Relaxed structures: 4H SiC(10-10) on P63mc GaN(10-10)

1 cell of SiC(10-10) on 2 of GaN(10-10), with [1-210] along [1-210]; the film is strained by +3.5% and +3.0% in the plane and −1.0% along its normal. The learned potential PET-MAD placed the film on the substrate, for up to three pairs of terminations. DFT then relaxed up to 6 Å on each side of the interface, with the rest of the substrate held and the rest of the film rigid, and the same atoms of each slab alone.

The strained slab of 4H SiC(10-10) alone (28 C and 28 Si atoms), relaxed in r2SCAN+rVV10:
56
Lattice="3.1824 0 0 0 10.3655 0 0 0 30.24" pbc="T T F"
Si 0.812 3.523 6.562
C 0.812 5.252 6.559
C 2.403 2.659 7.117
Si 2.403 6.046 7.14
C 2.402 7.903 7.272
Si 2.402 0.798 7.362
C 0.811 0.119 8.029
Si 0.811 8.505 7.985
Si 2.401 3.459 9.001
C 2.401 5.359 9.011
C 0.81 2.746 9.823
C 0.813 7.946 9.849
Si 0.811 0.818 9.853
Si 0.81 6.013 9.853
C 2.402 0.167 10.685
Si 2.404 8.567 10.691
Si 0.811 3.413 11.625
C 0.811 5.357 11.639
Si 2.401 0.821 12.471
C 2.403 2.758 12.484
Si 2.402 6.003 12.498
C 2.403 7.941 12.485
C 0.811 0.174 13.33
Si 0.811 8.597 13.345
Si 2.402 3.413 14.26
C 2.402 5.357 14.274
Si 0.81 0.821 15.106
C 0.812 2.758 15.119
Si 0.811 6.003 15.133
C 0.812 7.941 15.12
C 2.402 0.174 15.965
Si 2.402 8.597 15.98
Si 0.811 3.413 16.895
C 0.811 5.357 16.909
Si 2.401 0.821 17.741
C 2.403 2.758 17.754
Si 2.402 6.003 17.768
C 2.403 7.941 17.755
C 0.811 0.174 18.6
Si 0.811 8.597 18.615
Si 2.401 3.377 19.545
C 2.402 5.347 19.561
Si 0.811 0.822 20.378
C 0.81 2.756 20.382
Si 0.811 5.993 20.372
C 0.81 7.917 20.419
C 2.403 0.159 21.2
Si 2.401 8.648 21.2
C 0.807 5.318 22.233
Si 0.807 3.31 22.257
Si 2.397 6.038 22.825
C 2.399 2.672 22.9
Si 2.4 0.849 23.08
C 2.399 7.851 23.131
C 0.81 0.069 23.651
Si 0.807 8.715 23.658
